Relaxed point defects in AgAlCuGaTe4 (I-4)

Each is one defect in a periodic cell, named by the atoms that it adds and removes. Nearby atoms may have rearranged, and its site needn't be the most stable one. Unless it was free, the lattice is the bulk crystal's, which may come from another functional.

One interstitial H atom (Ag6Al6Cu6Ga6HTe24, charge +1), relaxed in r2SCAN:
49
Lattice="3.09 -9.2701 -6.0769 3.09 9.2701 -6.0769 9.2701 -3.09 6.0769" pbc="T T T"
Cu 6.172 -3.098 -9.124
Ga 9.367 -0.124 -9.015
Cu 5.86 3.353 -8.839
Te 4.7 -4.657 -7.675
Te 7.626 -1.546 -7.649
Te 4.685 1.459 -7.641
Al 6.273 -6.105 -6.179
Ag 3.12 -3.063 -6.087
Ag 9.275 -3.099 -6.065
Al 6.202 -0.004 -6.059
Al 12.343 -0.018 -6.075
Ag 3.093 3.095 -6.083
Ag 9.288 3.077 -6.067
Al 6.15 6.182 -6.069
Te 4.847 -7.861 -4.696
Te 7.697 -4.721 -4.481
Te 13.857 -4.734 -4.489
Te 4.658 -1.452 -4.496
Te 10.83 -1.463 -4.491
Te 7.71 1.469 -4.5
Te 4.654 4.711 -4.496
H 4.073 -6.729 -3.58
Ga 6.18 -3.068 -3.062
Ga 12.325 -3.113 -3.059
Ga 6.208 3.107 -3.058
Cu 9.28 -6.195 -3.046
Cu 3.077 0.009 -3.05
Cu 9.26 -0.001 -3.034
Ga 12.32 3.116 -3.038
Cu 9.266 6.169 -3.038
Te 10.713 -10.769 -1.604
Te 7.813 -7.748 -1.583
Te 4.578 -4.589 -1.552
Te 10.72 -4.621 -1.585
Te 1.626 -1.57 -1.595
Te 7.8 -1.574 -1.59
Te 4.582 1.569 -1.621
Te 10.731 1.566 -1.589
Te 7.808 4.614 -1.581
Ag 12.252 6.118 -0.065
Al 9.264 -3.092 -0.014
Ag 6.19 0.006 -0.009
Al 9.263 3.078 -0.014
Te 10.743 -7.741 1.534
Te 7.739 -4.539 1.573
Te 4.634 -1.647 1.56
Te 10.785 -1.627 1.563
Te 7.749 1.622 1.572
Ga 9.268 -0.007 3.012

One interstitial H atom (Ag6Al6Cu6Ga6HTe24, charge -1), relaxed in r2SCAN:
49
Lattice="3.09 -9.2701 -6.0769 3.09 9.2701 -6.0769 9.2701 -3.09 6.0769" pbc="T T T"
Cu 6.168 -3.098 -9.048
Cu 5.541 3.78 -8.456
Te 7.687 -1.511 -7.685
Te 4.732 -4.741 -7.648
Te 4.7 1.481 -7.629
H 4.792 4.743 -7.383
Al 5.866 5.727 -6.484
Al 6.213 -6.278 -6.078
Ag 3.159 -3.083 -6.117
Ag 9.349 -3.068 -6.127
Al 6.238 -0.005 -6.107
Ag 3.156 -9.212 -6.024
Ag 3.067 3.059 -5.997
Te 7.779 -4.736 -4.589
Te 13.912 -4.738 -4.502
Te 4.73 -1.474 -4.526
Te 10.887 -1.453 -4.506
Te 7.725 1.47 -4.511
Te 4.715 -7.624 -4.432
Te 4.637 4.655 -4.37
Ga 6.248 -9.381 -3.215
Cu 9.304 -6.213 -3.093
Ga 6.299 -3.092 -3.116
Ga 12.389 -3.106 -3.059
Cu 3.155 0.002 -3.065
Cu 9.335 0.043 -3.048
Ga 6.21 3.065 -3
Te 7.857 -7.852 -1.685
Te 4.81 -4.664 -1.656
Te 10.734 -10.841 -1.6
Te 10.753 -4.635 -1.619
Te 7.875 -1.554 -1.629
Te 1.637 -1.501 -1.622
Te 4.632 1.499 -1.561
Te 10.805 1.607 -1.602
Te 7.872 4.589 -1.596
Al 9.306 -9.28 -0.036
Ag 6.319 -6.323 -0.026
Al 9.278 -3.114 -0.046
Al 9.307 3.06 -0.015
Ag 6.161 -0.182 0.084
Te 4.449 -1.843 1.407
Te 10.749 -7.71 1.523
Te 7.699 -4.516 1.515
Te 7.775 1.564 1.538
Te 10.768 -1.679 1.582
Cu 6.117 -3.031 2.948
Ga 9.267 -6.05 2.987
Ga 9.267 -0.044 3.036

One interstitial H atom (Ag16Al16Cu16Ga16HTe64, atomic moments summing to 0.7 μB), relaxed in r2SCAN:
129
Lattice="0 -12.3601 -12.1539 -12.3601 0 -12.1539 12.3601 0 -12.1539" pbc="T T T"
Te -1.411 -10.813 -32.048
Al 0.022 -12.332 -30.423
Al 6.214 -12.356 -30.341
Te -4.648 -10.871 -28.832
Te 1.529 -10.882 -28.821
Te -1.523 -7.652 -28.814
Cu -3.081 -12.342 -27.386
Cu 3.089 -12.348 -27.359
Ga 0.003 -9.271 -27.358
Ga -6.175 -9.274 -27.347
Te -7.805 -10.787 -25.889
Te -1.627 -10.782 -25.895
Te 4.552 -10.78 -25.889
Te -4.55 -7.755 -25.888
Te 1.629 -7.758 -25.893
Te -1.625 -4.606 -25.889
Ag -6.167 -12.357 -24.338
Ag 0.007 -12.356 -24.331
Ag 6.185 -12.356 -24.327
Al -9.264 -9.303 -24.278
Al -3.087 -9.271 -24.306
Al 3.091 -9.268 -24.303
Al 9.254 -9.241 -24.29
Ag 0.002 -6.183 -24.327
Al -3.08 -3.096 -24.295
Al 3.095 -3.115 -24.316
Te -10.647 -10.891 -22.682
Te -4.61 -10.736 -22.725
Te 1.573 -10.736 -22.723
Te 7.746 -10.729 -22.723
Te -7.752 -7.81 -22.719
Te -1.57 -7.804 -22.726
Te 4.612 -7.8 -22.724
Te -4.608 -4.562 -22.723
Te 1.568 -4.557 -22.724
Te -1.565 -1.621 -22.721
Ga -3.086 -12.355 -21.267
Ga 9.276 -12.348 -21.279
Cu -6.177 -9.274 -21.271
Cu -0.001 -9.269 -21.277
Cu 6.179 -9.267 -21.271
Ga -3.089 -6.185 -21.266
Ga 3.09 -6.177 -21.264
Cu 0.007 -3.087 -21.272
Ga 9.149 -6.084 -21.22
Cu 6.191 -3.092 -21.234
Ga 3.216 -0.12 -21.221
Te -10.937 -7.714 -19.883
Te -7.604 -10.867 -19.785
Te -1.457 -10.843 -19.805
Te 4.721 -10.849 -19.808
Te -4.719 -7.696 -19.807
Te 1.461 -7.693 -19.805
Te 7.606 -7.684 -19.777
Te -7.642 -4.669 -19.82
Te -1.457 -4.669 -19.811
Te 4.715 -4.666 -19.79
Te -4.713 -1.505 -19.821
Te 1.48 -1.543 -19.791
Ag -9.294 -9.266 -18.308
Ag 9.309 -9.279 -18.3
Al 12.345 -6.2 -18.261
Ag -3.083 -3.084 -18.262
Al 0.003 -12.358 -18.218
Ag -3.085 -9.268 -18.244
Ag 3.093 -9.273 -18.246
Al -6.182 -6.18 -18.233
Al 0 -6.182 -18.217
Al 6.153 -6.182 -18.187
Ag 3.098 -3.105 -18.208
Al -6.173 0.001 -18.23
Te -7.713 -7.663 -16.682
Te -10.849 -4.732 -16.682
Te -4.655 -4.71 -16.665
Te -7.7 -1.463 -16.657
Te -1.509 -1.436 -16.69
Te -4.631 -10.888 -16.614
Te 1.516 -10.886 -16.635
Te -1.514 -7.65 -16.634
Te 4.636 -7.649 -16.616
Te 1.516 -4.727 -16.622
Te 7.695 -4.709 -16.634
Te 4.673 -1.464 -16.63
Cu -3.061 -12.338 -15.152
Ga -6.187 -9.262 -15.199
Ga 0.006 -9.264 -15.164
Cu -9.279 -6.197 -15.229
Cu -3.087 -6.168 -15.204
Cu 3.072 -6.196 -15.159
Cu 9.275 -6.18 -15.203
Ga -12.35 -3.103 -15.203
Ga -6.176 -3.09 -15.208
Ga -0.002 -3.062 -15.214
Ga 6.187 -3.086 -15.169
Te -7.819 -4.616 -13.77
Te -1.631 -4.575 -13.75
Te -4.539 -1.561 -13.767
Te -1.605 -10.763 -13.672
Te 1.619 -7.768 -13.677
Te -4.555 -7.747 -13.746
Te 4.548 -4.603 -13.722
Te -10.725 -1.587 -13.737
Te 1.633 -1.57 -13.74
Te 7.825 -1.573 -13.717
Ag -6.189 -6.181 -12.187
Ag -0.025 -6.156 -12.172
Ag 6.177 -6.186 -12.17
Al -3.087 -3.062 -12.163
Ag -12.332 -0.009 -12.155
Al 3.084 -3.087 -12.147
H 0.202 -9.095 -10.95
Te 1.567 -4.557 -10.572
Te -4.656 -4.503 -10.603
Te -7.688 -1.686 -10.605
Te -1.564 -1.616 -10.572
Te 4.61 -1.621 -10.575
Te -1.717 -7.655 -10.55
Cu 0.006 -9.259 -9.396
Ga 3.086 -6.183 -9.123
Cu 0.001 -3.09 -9.124
Cu 6.18 -3.089 -9.128
Ga 3.093 -0.002 -9.115
Te 1.46 -1.511 -7.655
Te -1.474 -4.646 -7.649
Te -4.706 -1.508 -7.637
Ag -3.081 -3.076 -6.065
Ag 3.092 -3.092 -6.104
Te -1.512 -1.45 -4.466
Cu 3.09 0 -3.046
